Relaxed structures from a DFT study of the asymmetric 42° grain boundary (0 0 -1)/(0 2 -3) in FeB-type TiSi

They can include metastable forms and reference structures, such as a clean host or a free molecule. Learned potentials proposed many of the starting structures, and made any amorphous part.

A form of the boundary (100 Si and 100 Ti atoms), relaxed in r2SCAN:
200
Lattice="6.5063 0 0.0014 0 14.6496 0.0016 2.6457 0.0263 31.0766" pbc="T T T"
Ti 5.381 2.734 0.631
Ti 5.365 6.423 0.626
Si 3.539 0.913 0.711
Si 3.56 4.585 0.749
Si 3.528 8.247 0.725
Ti 5.333 10.08 0.673
Si 3.519 11.891 0.713
Ti 5.36 13.728 0.656
Si 0.3 4.564 1.738
Si 0.318 0.904 1.77
Ti 2.071 6.434 1.817
Si 0.254 8.274 1.773
Si 0.273 11.893 1.807
Ti 2.1 13.715 1.827
Ti 2.155 2.744 1.881
Ti 2.087 10.058 1.867
Ti 4.441 0.91 3.07
Si 6.227 6.43 3.129
Ti 4.35 8.263 3.146
Ti 4.368 11.864 3.137
Si 6.26 2.734 3.195
Ti 4.45 4.651 3.213
Si 6.224 13.723 3.244
Si 6.164 10.085 3.271
Ti 1.263 4.518 4.241
Si 2.856 6.458 4.226
Si 2.968 13.686 4.195
Si 2.89 10.043 4.321
Ti 1.211 0.914 4.354
Si 3.136 2.813 4.356
Ti 0.976 8.271 4.388
Ti 1.067 11.878 4.457
Si 3.719 0.827 5.516
Si 5.862 5.61 5.473
Ti 5.556 2.906 5.647
Si 3.442 8.135 5.74
Ti 5.223 10.051 5.723
Si 3.504 11.876 5.665
Ti 5.368 13.61 5.688
Ti 3.475 4.923 6.152
Ti 1.49 6.793 6.615
Ti 2 13.645 6.659
Si 6.611 0.885 6.82
Ti 2.321 2.314 6.782
Si 0.984 4.352 6.848
Si 5.719 7.817 6.868
Ti 2.173 10.089 6.966
Si 6.613 11.841 7.071
Si 4.35 3.277 7.848
Si 3.981 0.187 7.879
Ti 5.629 5.568 8.09
Ti 4.269 12.188 8.121
Ti 3.496 7.656 8.318
Si 4.859 9.762 8.41
Si 1.69 0.652 8.498
Si 1.896 11.936 8.616
Ti 6.699 2.706 8.773
Ti 2.488 4.78 8.942
Ti 6.05 14.048 9.056
Si 1.039 6.789 9.225
Si 1.499 9.042 9.295
Ti 3.436 1.884 9.767
Ti 6.522 11.094 9.865
Si 4.871 3.897 10.044
Si 4.268 6.15 10.165
Ti 2.532 13.622 10.21
Ti 5.698 8.236 10.434
Ti 3.356 10.428 10.513
Si 0.97 0.933 10.66
Si 1.597 3.237 10.809
Si 4.799 12.538 10.906
Ti 6.683 5.294 11.155
Si 4.436 0.193 11.32
Ti 2.438 7.424 11.337
Si 1.039 9.515 11.69
Ti 5.733 2.328 11.824
Si 1.604 11.814 11.855
Ti 3.441 4.458 12.084
Ti 6.673 13.867 12.319
Si 4.853 6.557 12.419
Si 4.261 8.858 12.462
Ti 2.508 1.457 12.646
Ti 5.702 10.932 12.84
Si 7.563 3.551 13.086
Ti 3.442 13.092 13.145
Si 1.615 5.853 13.198
Ti 6.686 7.929 13.529
Si 4.869 0.529 13.637
Ti 2.46 10.093 13.779
Si 4.298 2.837 13.856
Ti 5.716 4.935 14.217
Si 7.553 12.172 14.172
Si 1.615 14.478 14.382
Ti 3.44 7.104 14.467
Ti 6.683 1.921 14.83
Si 4.858 9.193 14.78
Si 4.29 11.491 14.933
Ti 2.48 4.117 15.127
Ti 5.741 13.563 15.374
Si 7.545 6.193 15.483
Si 1.613 8.487 15.593
Ti 3.417 1.117 15.702
Ti 6.679 10.562 15.949
Si 4.869 3.188 16.143
Ti 2.475 12.758 16.246
Si 4.301 5.486 16.296
Ti 5.719 7.576 16.609
Si 7.543 0.202 16.694
Si 1.606 2.507 16.904
Ti 3.443 9.744 16.86
Si 4.861 11.842 17.22
Ti 6.699 4.586 17.297
Si 4.29 14.151 17.439
Ti 2.472 6.751 17.547
Ti 5.717 1.587 17.931
Si 7.544 8.826 17.878
Si 1.596 11.129 17.99
Ti 3.456 3.748 18.236
Ti 6.651 13.222 18.43
Si 4.898 5.821 18.614
Si 4.305 8.122 18.657
Ti 2.485 0.812 18.757
Ti 5.718 10.221 18.992
Si 7.555 2.865 19.221
Ti 3.426 12.352 19.252
Si 8.12 5.165 19.386
Ti 6.721 7.255 19.739
Si 4.723 14.487 19.756
Ti 2.476 9.386 19.921
Si 4.359 2.141 20.17
Si 7.561 11.442 20.268
Si 8.188 13.746 20.416
Ti 5.802 4.251 20.563
Ti 3.46 6.443 20.642
Ti 6.627 1.058 20.866
Si 4.89 8.529 20.911
Si 4.288 10.782 21.032
Ti 2.636 3.585 21.211
Ti 5.723 12.795 21.309
Si 7.659 5.638 21.781
Si 8.12 7.89 21.851
Ti 3.109 0.631 22.02
Ti 6.67 9.899 22.134
Ti 2.46 11.973 22.303
Si 7.262 2.744 22.46
Si 7.469 14.027 22.578
Si 4.3 4.917 22.666
Ti 5.662 7.024 22.758
Ti 4.889 2.491 22.955
Ti 3.53 9.111 22.986
Si 4.809 11.402 23.228
Si 5.177 14.493 23.197
Si 2.546 2.838 24.005
Ti 6.986 4.59 24.11
Si 3.44 6.863 24.208
Si 8.175 10.328 24.228
Ti 6.838 12.365 24.294
Si 2.548 13.795 24.256
Ti 7.158 1.035 24.417
Ti 7.669 7.886 24.461
Ti 5.684 9.757 24.924
Si 5.717 6.544 25.336
Ti 3.791 1.07 25.388
Si 5.654 2.803 25.411
Ti 3.936 4.628 25.353
Ti 3.603 11.773 25.429
Si 3.297 9.069 25.603
Si 5.439 13.852 25.56
Ti 8.092 2.801 26.619
Ti 8.183 6.409 26.688
Si 6.023 11.866 26.72
Ti 7.948 13.766 26.722
Si 6.268 4.637 26.755
Ti 7.895 10.161 26.835
Si 6.19 0.994 26.881
Si 6.303 8.222 26.85
Si 2.935 0.956 27.832
Si 2.995 4.594 27.805
Ti 4.791 2.815 27.939
Ti 4.808 6.417 27.93
Si 2.932 8.25 27.947
Ti 4.709 10.028 27.863
Si 2.899 11.946 27.881
Ti 4.718 13.77 28.006
Ti 7.058 0.964 29.249
Ti 7.072 4.621 29.209
Ti 7.004 11.936 29.195
Si 8.886 2.787 29.269
Si 8.904 6.406 29.303
Ti 7.087 8.246 29.259
Si 8.858 10.115 29.338
Si 8.841 13.775 29.306
Si 5.599 10.094 30.327
Ti 3.799 0.951 30.42
Si 5.639 2.788 30.363
Ti 3.826 4.6 30.403
Si 5.631 6.433 30.351
Ti 3.794 8.256 30.45
Ti 3.777 11.945 30.445
Si 5.619 13.767 30.365

A form of the boundary (100 Si and 100 Ti atoms), relaxed in r2SCAN:
200
Lattice="6.5063 0 -0.0039 0 14.6496 0.0116 2.1989 -7.0282 31.118" pbc="T T T"
Ti 2.122 2.76 0.638
Ti 2.114 6.418 0.641
Ti 2.102 10.061 0.642
Si 0.29 0.917 0.73
Si 0.293 4.591 0.727
Si 0.28 8.237 0.719
Si 0.271 11.894 0.703
Ti 2.098 13.729 0.651
Si 3.551 0.908 1.757
Ti 5.374 2.763 1.845
Si 3.553 4.604 1.776
Si 3.528 8.231 1.803
Ti 5.331 10.061 1.82
Si 3.522 11.897 1.779
Ti 5.355 13.725 1.834
Ti 5.365 6.417 1.864
Ti 1.141 4.594 3.128
Ti 1.118 8.204 3.143
Ti 1.133 11.902 3.087
Ti 1.169 0.953 3.152
Si 3.014 2.762 3.153
Si 2.938 10.057 3.234
Si 2.966 13.748 3.226
Si 2.959 6.399 3.267
Si 6.232 -0.873 4.233
Si 6.178 10.037 4.188
Si 6.241 2.781 4.264
Si 6.19 6.373 4.32
Ti 4.359 11.902 4.346
Ti 4.435 0.943 4.355
Ti 4.373 4.569 4.441
Ti 4.33 8.221 4.445
Ti 2.198 2.725 5.476
Si 6.778 11.874 5.537
Ti 2.091 -0.856 5.657
Ti 2.067 6.45 5.71
Si 6.739 8.229 5.687
Ti 2.045 10.033 5.664
Si 6.884 4.56 5.776
Si 6.81 1.021 5.864
Ti 5.301 -1.049 6.686
Ti 5.264 10.066 6.696
Ti 5.227 2.923 6.766
Si 3.314 11.873 6.814
Si 3.675 0.888 6.861
Si 3.215 4.553 6.946
Si 3.339 8.271 7.033
Ti 5.441 6.325 7.053
Si 0.83 -0.303 7.902
Ti 0.949 11.711 7.913
Ti 1.902 2.171 8.114
Ti 0.974 8.553 8.136
Si 1.496 6.069 8.293
Si 4.966 11.817 8.456
Si 5.067 8.352 8.613
Si 6.498 4.189 8.739
Ti 3.157 -0.905 8.757
Ti 2.993 10.207 8.915
Ti 5.446 1.229 9.035
Si 3.975 3.222 9.238
Si 4.472 5.511 9.358
Ti 6.381 -1.502 9.916
Ti 3.068 7.546 9.853
Si 1.406 0.39 10.083
Ti 5.611 10.116 10.204
Si 0.753 2.572 10.3
Ti 2.203 4.666 10.446
Ti 6.401 6.888 10.51
Si 3.967 12.043 10.614
Si 4.514 -0.273 10.867
Si 1.374 9.025 10.874
Ti 3.163 1.794 11.219
Si 1.059 11.353 11.192
Ti 5.433 3.907 11.364
Si 4.061 5.996 11.725
Ti 2.242 -1.177 11.896
Si 4.644 8.295 11.857
Ti 6.445 0.928 12.146
Ti 3.198 10.356 12.321
Si 1.353 3.037 12.498
Si 7.281 5.341 12.478
Ti 5.532 -2.079 12.633
Ti 2.227 7.416 12.846
Si 4.068 0.022 13.147
Ti 6.481 9.58 13.113
Si 4.626 2.33 13.243
Si 1.363 -2.995 13.631
Ti 3.198 4.413 13.558
Ti 5.486 6.577 13.797
Si 7.3 -0.701 13.908
Si 4.081 8.665 14.176
Ti 2.22 1.402 14.265
Si 4.643 10.966 14.396
Ti 6.452 3.591 14.513
Si 1.372 5.686 14.79
Ti 3.174 -1.61 14.87
Si 7.316 7.99 14.929
Ti 5.494 0.591 15.172
Ti 2.262 10.051 15.379
Si 4.056 2.672 15.515
Si 4.63 4.974 15.61
Ti 6.425 -2.405 15.746
Ti 3.192 7.055 15.953
Si 1.371 -0.344 16.196
Si 7.315 1.96 16.334
Ti 5.513 9.256 16.255
Ti 2.235 4.055 16.612
Si 4.044 -3.32 16.729
Si 4.605 -1.019 16.948
Ti 6.466 6.244 16.86
Si 1.387 8.347 17.217
Ti 3.201 1.069 17.328
Si 7.324 10.641 17.494
Ti 5.489 3.233 17.566
Si 4.06 5.316 17.881
Ti 2.206 -1.934 18.012
Si 4.619 7.624 17.978
Ti 6.459 0.23 18.279
Ti 3.154 9.725 18.491
Si 1.406 2.305 18.646
Si 7.334 4.609 18.627
Ti 5.488 -2.71 18.804
Ti 2.242 6.718 18.978
Ti 6.445 8.824 19.229
Si 4.042 -0.649 19.268
Si 4.625 1.65 19.4
Ti 3.253 3.739 19.761
Si 7.627 -3.707 19.933
Ti 5.523 5.852 19.905
Si 7.313 -1.379 20.251
Si 4.173 7.919 20.258
Si 4.719 -4.396 20.51
Ti 2.286 0.758 20.615
Ti 6.483 2.98 20.678
Si 7.934 5.074 20.825
Ti 3.075 -2.469 20.921
Si 7.28 7.256 21.042
Ti 2.306 9.149 21.209
Ti 5.619 0.101 21.272
Si 4.215 2.135 21.767
Si 4.712 4.424 21.887
Ti 3.24 6.417 22.09
Ti 5.694 -2.561 22.209
Si 2.189 3.457 22.386
Ti 5.529 8.551 22.368
Si 3.619 -0.706 22.511
Si 3.721 -4.171 22.669
Si 7.191 1.577 22.832
Ti 7.713 -0.907 22.989
Ti 6.785 5.475 23.011
Ti 7.738 -4.065 23.212
Si 7.857 7.949 23.223
Si 5.348 -0.624 24.092
Ti 3.245 1.322 24.072
Si 5.472 3.093 24.178
Si 5.372 -4.227 24.311
Si 5.012 6.758 24.263
Ti 3.422 -2.42 24.429
Ti 3.46 4.723 24.359
Ti 3.386 8.695 24.439
Si 1.803 3.086 25.349
Si 1.876 6.625 25.261
Si 1.948 -0.583 25.438
Ti 6.62 1.197 25.415
Ti 6.641 -2.387 25.461
Ti 6.595 8.503 25.468
Si 1.908 -4.228 25.588
Ti 6.488 4.921 25.648
Ti 4.357 -0.575 26.68
Ti 4.313 3.077 26.684
Ti 4.327 -4.256 26.779
Si 2.496 1.273 26.805
Ti 4.251 6.703 26.77
Si 2.509 -2.391 26.937
Si 2.446 4.865 26.861
Si 2.455 8.519 26.891
Si 5.721 -6.102 27.898
Si 5.749 -2.411 27.891
Si 5.728 1.247 27.858
Ti 7.554 -4.256 28.038
Ti 7.569 -0.558 27.982
Ti 7.546 3.052 27.997
Si 5.673 4.885 27.972
Ti 7.517 6.693 27.973
Ti 3.332 -6.079 29.291
Si 5.165 -4.251 29.346
Ti 3.356 -2.415 29.305
Si 5.159 -0.584 29.322
Ti 3.322 1.229 29.261
Si 5.133 3.042 29.349
Ti 3.313 4.883 29.28
Si 5.136 6.738 29.368
Si 8.416 -4.248 30.422
Si 8.407 -0.591 30.406
Si 8.394 3.055 30.397
Si 8.396 6.729 30.395
Ti 6.588 -6.082 30.474
Ti 6.584 -2.415 30.483
Ti 6.572 1.228 30.484
Ti 6.565 4.886 30.487

A form of the boundary (100 Si and 100 Ti atoms), relaxed in r2SCAN:
200
Lattice="6.5063 0 0 0 14.6496 0.0032 2.4495 0.1353 31.0628" pbc="T T T"
Ti 5.377 2.74 0.617
Ti 5.365 6.426 0.623
Si 3.535 0.916 0.705
Si 3.553 4.581 0.711
Si 3.53 8.245 0.733
Ti 5.34 10.076 0.686
Si 3.525 11.895 0.736
Ti 5.362 13.725 0.659
Si 0.301 4.569 1.725
Si 0.3 0.909 1.771
Ti 2.088 6.425 1.8
Si 0.273 8.267 1.789
Si 0.274 11.888 1.827
Ti 2.093 13.723 1.836
Ti 2.135 2.747 1.858
Ti 2.098 10.061 1.887
Ti 4.413 0.934 3.077
Ti 4.439 4.587 3.128
Si 6.22 6.417 3.137
Ti 4.383 8.271 3.146
Si 6.253 2.748 3.199
Ti 4.377 11.861 3.16
Si 6.197 10.062 3.314
Si 6.203 13.728 3.252
Si 3.015 6.385 4.135
Si 2.955 13.69 4.204
Si 3.048 2.853 4.333
Ti 1.17 4.621 4.261
Si 2.906 10.037 4.331
Ti 1.171 0.914 4.354
Ti 1.084 8.207 4.388
Ti 1.066 11.881 4.467
Si 3.656 0.861 5.518
Ti 5.466 6.531 5.537
Ti 5.437 2.93 5.609
Si 3.396 8.091 5.703
Si 3.496 11.859 5.68
Ti 5.32 13.629 5.688
Ti 5.249 9.969 5.812
Ti 3.345 4.909 6.136
Si 1.398 6.588 6.616
Ti 1.955 13.653 6.658
Si 6.537 0.924 6.796
Ti 2.237 2.367 6.768
Si 0.752 4.346 6.792
Ti 2.1 10.076 6.957
Si 6.557 11.88 7.07
Si 6.072 8.153 7.484
Si 4.276 3.337 7.835
Si 3.906 0.232 7.877
Ti 4.204 12.246 8.13
Ti 5.565 5.62 8.151
Ti 3.407 7.613 8.188
Si 1.607 0.689 8.482
Si 4.623 9.827 8.452
Si 1.828 11.944 8.619
Ti 6.598 2.736 8.775
Ti 2.366 4.818 8.893
Ti 5.97 14.096 9.061
Si 0.971 6.84 9.276
Si 1.46 9.113 9.306
Ti 3.332 1.932 9.752
Ti 6.417 11.158 9.863
Si 4.759 3.941 10.035
Si 4.139 6.201 10.15
Ti 2.429 13.659 10.208
Ti 5.605 8.271 10.378
Ti 3.269 10.499 10.579
Si 0.881 0.982 10.65
Si 1.499 3.289 10.797
Si 4.704 12.601 10.913
Ti 6.571 5.339 11.141
Si 4.329 0.247 11.315
Ti 2.335 7.496 11.336
Si 0.925 9.571 11.686
Ti 5.634 2.377 11.809
Si 1.493 11.869 11.865
Ti 3.335 4.513 12.071
Ti 6.571 13.924 12.315
Si 4.751 6.611 12.402
Si 4.173 8.907 12.456
Ti 2.406 1.511 12.638
Ti 5.596 10.985 12.84
Si 7.458 3.606 13.074
Ti 3.341 13.148 13.145
Si 1.511 5.909 13.185
Ti 6.584 7.982 13.522
Si 4.767 0.585 13.63
Si 4.198 2.893 13.843
Ti 2.36 10.144 13.773
Ti 5.613 4.992 14.206
Si 7.448 12.225 14.175
Si 1.514 14.533 14.377
Ti 3.34 7.16 14.456
Ti 6.582 1.977 14.82
Si 4.758 9.248 14.778
Si 4.187 11.544 14.933
Ti 2.379 4.175 15.109
Ti 5.638 13.619 15.369
Si 7.444 6.25 15.474
Si 1.512 8.542 15.589
Ti 3.318 1.172 15.694
Ti 6.577 10.616 15.953
Si 4.768 3.247 16.13
Ti 2.373 12.815 16.243
Si 4.197 5.544 16.285
Ti 5.615 7.632 16.607
Si 7.441 0.259 16.686
Si 1.507 2.567 16.888
Ti 3.342 9.8 16.857
Si 4.758 11.899 17.22
Ti 6.596 4.647 17.29
Si 4.188 14.206 17.433
Ti 2.371 6.809 17.541
Ti 5.614 1.644 17.918
Si 7.445 8.883 17.877
Si 1.498 11.186 17.989
Ti 3.359 3.807 18.223
Ti 6.55 13.28 18.425
Si 4.783 5.884 18.607
Ti 2.385 0.868 18.748
Si 4.204 8.181 18.661
Ti 5.621 10.278 18.992
Si 7.462 2.922 19.198
Ti 3.322 12.414 19.253
Si 8.031 5.221 19.377
Ti 6.62 7.296 19.727
Si 4.627 14.544 19.748
Ti 2.385 9.452 19.922
Si 4.251 2.19 20.15
Si 7.457 11.503 20.266
Si 8.074 13.81 20.412
Ti 5.686 4.293 20.484
Ti 3.351 6.521 20.685
Ti 6.527 1.133 20.854
Si 4.817 8.591 20.913
Si 4.196 10.85 21.028
Ti 2.538 3.634 21.2
Ti 5.623 12.86 21.311
Si 7.495 5.678 21.757
Si 7.984 7.952 21.787
Ti 2.986 0.696 22.002
Ti 6.59 9.974 22.17
Ti 2.358 12.055 22.288
Si 7.128 2.848 22.444
Si 4.332 4.964 22.611
Si 7.349 14.102 22.58
Ti 4.751 2.545 22.933
Ti 5.548 7.178 22.875
Ti 3.391 9.172 22.912
Si 4.679 11.454 23.228
Si 5.05 14.56 23.186
Si 2.884 6.639 23.579
Si 2.399 2.911 23.992
Ti 6.856 4.716 24.106
Si 8.204 10.445 24.271
Ti 6.719 12.424 24.295
Si 2.419 13.868 24.266
Ti 7.001 1.139 24.405
Si 7.558 8.204 24.446
Ti 5.61 9.883 24.927
Ti 3.707 4.822 25.251
Ti 3.636 1.163 25.375
Si 5.46 2.933 25.383
Si 5.56 6.701 25.36
Ti 3.49 8.261 25.526
Ti 3.519 11.862 25.454
Si 5.3 13.931 25.545
Ti 7.89 2.911 26.596
Si 6.049 4.755 26.731
Ti 7.872 6.585 26.674
Si 5.908 11.939 26.73
Ti 7.785 13.878 26.708
Ti 7.785 10.17 26.802
Si 6.001 1.101 26.858
Si 5.941 8.407 26.928
Si 2.759 4.729 27.749
Si 2.753 1.064 27.81
Ti 4.578 2.931 27.903
Ti 4.573 6.521 27.917
Si 2.735 8.375 27.926
Ti 4.516 10.205 27.935
Si 2.703 12.043 27.863
Ti 4.542 13.858 27.986
Ti 6.863 1.068 29.226
Si 8.682 2.903 29.235
Ti 6.858 4.731 29.175
Ti 6.821 12.045 29.205
Si 8.683 6.524 29.274
Ti 6.868 8.367 29.262
Si 8.655 10.223 29.338
Si 8.656 13.882 29.292
Si 5.431 2.897 30.327
Si 5.426 6.546 30.33
Ti 3.593 1.067 30.404
Ti 3.616 4.716 30.377
Ti 3.59 8.366 30.44
Si 5.403 10.211 30.352
Ti 3.578 12.051 30.446
Si 5.42 13.875 30.357

A form of the boundary (100 Si and 100 Ti atoms), relaxed in r2SCAN:
200
Lattice="6.5063 0 -0.0034 0 14.6496 0.0112 2.2736 -6.8658 31.0181" pbc="T T T"
Ti 2.109 10.058 0.613
Ti 2.097 13.732 0.641
Si 0.288 0.917 0.736
Ti 2.112 2.765 0.671
Ti 2.11 6.415 0.654
Si 0.281 8.237 0.71
Si 0.274 11.889 0.677
Si 0.288 4.595 0.762
Si 3.533 11.898 1.743
Si 3.548 0.914 1.761
Si 3.536 4.602 1.815
Si 3.529 8.227 1.793
Ti 5.333 10.06 1.784
Ti 5.358 13.727 1.819
Ti 5.363 2.763 1.87
Ti 5.356 6.416 1.881
Ti 1.151 11.901 3.049
Ti 1.187 0.933 3.14
Ti 1.131 8.21 3.132
Si 2.981 2.747 3.199
Ti 1.138 4.598 3.187
Si 2.953 10.066 3.199
Si 2.982 13.741 3.199
Si 2.95 6.41 3.297
Si 6.187 10.047 4.143
Si 6.263 -0.872 4.211
Ti 4.46 0.924 4.317
Si 6.247 2.745 4.257
Si 6.169 6.412 4.327
Ti 4.384 11.908 4.31
Ti 4.347 4.56 4.424
Ti 4.331 8.246 4.435
Si 6.807 11.873 5.484
Ti 2.092 -0.86 5.602
Ti 2.17 2.832 5.575
Ti 2.07 10.062 5.624
Si 6.675 4.566 5.741
Si 6.764 8.276 5.658
Ti 2.037 6.436 5.771
Si 6.785 1.064 5.934
Ti 5.357 -1.097 6.635
Si 4.604 2.987 6.67
Ti 5.281 10.11 6.657
Si 3.732 0.785 6.779
Si 3.333 11.904 6.782
Ti 5.374 6.557 6.983
Si 3.348 8.331 7.011
Si 2.706 4.542 7.446
Si 0.871 -0.295 7.861
Ti 0.967 11.749 7.871
Ti 0.98 8.695 8.104
Ti 2.138 2.065 8.17
Ti 6.529 4.072 8.219
Si 1.298 6.27 8.41
Si 4.984 11.854 8.43
Si 5.079 8.46 8.608
Ti 3.188 -0.863 8.717
Ti 5.493 1.305 8.816
Ti 3.011 10.282 8.909
Si 4.088 3.306 9.274
Si 4.622 5.57 9.29
Ti 3.104 7.599 9.802
Ti 6.408 -1.457 9.869
Si 1.412 0.451 10.051
Si 0.758 2.684 10.16
Ti 5.642 10.194 10.199
Ti 2.249 4.752 10.372
Ti 6.439 7.012 10.541
Si 4.007 12.126 10.586
Si 4.57 -0.173 10.785
Si 1.423 9.106 10.853
Ti 3.189 1.857 11.162
Si 1.104 11.429 11.157
Ti 5.48 3.981 11.329
Si 4.096 6.065 11.667
Ti 2.28 -1.093 11.84
Si 4.665 8.372 11.827
Ti 6.473 1.026 12.08
Ti 3.238 10.438 12.29
Si 1.386 3.117 12.408
Si 7.326 5.414 12.43
Ti 5.57 -1.997 12.584
Ti 2.265 7.487 12.805
Si 4.107 0.108 13.08
Ti 6.52 9.658 13.078
Si 4.658 2.414 13.187
Ti 3.232 4.49 13.507
Si 1.401 -2.91 13.586
Ti 5.524 6.653 13.747
Si 7.337 -0.61 13.846
Si 4.116 8.738 14.141
Ti 2.255 1.493 14.202
Si 4.684 11.045 14.352
Ti 6.495 3.669 14.45
Si 1.41 5.761 14.747
Ti 3.215 -1.526 14.811
Si 7.354 8.063 14.89
Ti 5.531 0.679 15.106
Ti 2.297 10.13 15.332
Si 4.092 2.755 15.464
Si 4.672 5.052 15.56
Ti 6.467 -2.322 15.693
Ti 3.233 7.129 15.918
Si 1.41 -0.255 16.135
Ti 5.549 9.334 16.213
Si 7.353 2.046 16.277
Ti 2.269 4.139 16.574
Si 4.079 -3.237 16.673
Ti 6.508 6.315 16.823
Si 4.647 -0.931 16.884
Si 1.426 8.418 17.178
Ti 3.239 1.154 17.278
Si 7.362 10.717 17.438
Ti 5.532 3.318 17.517
Si 4.106 5.394 17.837
Ti 2.243 -1.851 17.947
Si 4.657 7.699 17.944
Ti 6.498 0.32 18.219
Ti 3.194 9.804 18.441
Si 1.438 2.393 18.595
Si 7.378 4.69 18.616
Ti 5.526 -2.63 18.734
Ti 2.291 6.781 18.945
Si 4.098 -0.565 19.197
Ti 6.483 8.901 19.185
Si 4.668 1.742 19.357
Ti 3.283 3.827 19.696
Si 7.66 -3.622 19.868
Ti 5.574 5.95 19.863
Si 7.341 -1.298 20.172
Si 4.194 7.98 20.239
Si 4.757 -4.319 20.438
Ti 2.324 0.796 20.484
Ti 6.514 3.055 20.653
Ti 3.121 -2.387 20.825
Si 8.006 5.123 20.864
Si 7.351 7.356 20.973
Ti 5.659 0.209 21.222
Ti 2.355 9.264 21.155
Si 4.141 2.237 21.735
Si 4.676 4.501 21.751
Ti 5.753 -2.475 22.115
Ti 3.271 6.502 22.208
Ti 5.575 8.671 22.308
Si 3.684 -0.653 22.416
Si 3.779 -4.046 22.595
Si 7.465 1.537 22.614
Ti 2.234 3.736 22.806
Ti 7.784 -0.888 22.921
Ti 6.625 5.742 22.854
Ti 7.796 -3.942 23.154
Si 7.892 8.102 23.163
Si 6.058 3.266 23.579
Si 5.415 -0.524 24.013
Ti 3.389 1.25 24.041
Si 5.43 -4.096 24.243
Si 5.031 7.022 24.245
Ti 3.482 -2.302 24.368
Si 4.16 4.821 24.355
Ti 3.406 8.904 24.389
Si 1.978 6.743 25.09
Ti 6.727 1.371 25.254
Si 2.089 3.242 25.284
Ti 6.694 -2.254 25.401
Si 1.999 -0.468 25.367
Ti 6.593 4.976 25.449
Ti 6.672 8.667 25.422
Si 1.956 -4.065 25.54
Ti 4.432 -0.439 26.589
Ti 4.416 3.247 26.6
Ti 4.38 -4.101 26.715
Si 2.595 1.396 26.698
Ti 4.303 6.884 26.708
Si 2.517 5.062 26.768
Si 2.5 8.68 26.814
Si 2.577 -2.239 26.881
Si 5.813 1.397 27.728
Si 5.781 -5.934 27.825
Si 5.811 -2.258 27.825
Ti 7.626 3.209 27.838
Si 5.783 5.06 27.826
Ti 7.633 -0.403 27.892
Ti 7.576 6.875 27.884
Ti 7.612 -4.094 27.975
Ti 3.407 1.392 29.144
Ti 3.406 -5.919 29.206
Ti 3.431 -2.253 29.241
Si 5.235 -0.419 29.231
Si 5.227 3.206 29.21
Ti 3.4 5.045 29.154
Si 5.231 -4.091 29.281
Si 5.215 6.893 29.264
Si 8.489 -4.081 30.348
Si 8.482 -0.43 30.315
Si 8.475 3.212 30.262
Si 8.475 6.89 30.289
Ti 6.667 -5.924 30.383
Ti 6.654 -2.25 30.412
Ti 6.653 1.392 30.371
Ti 6.651 5.043 30.354
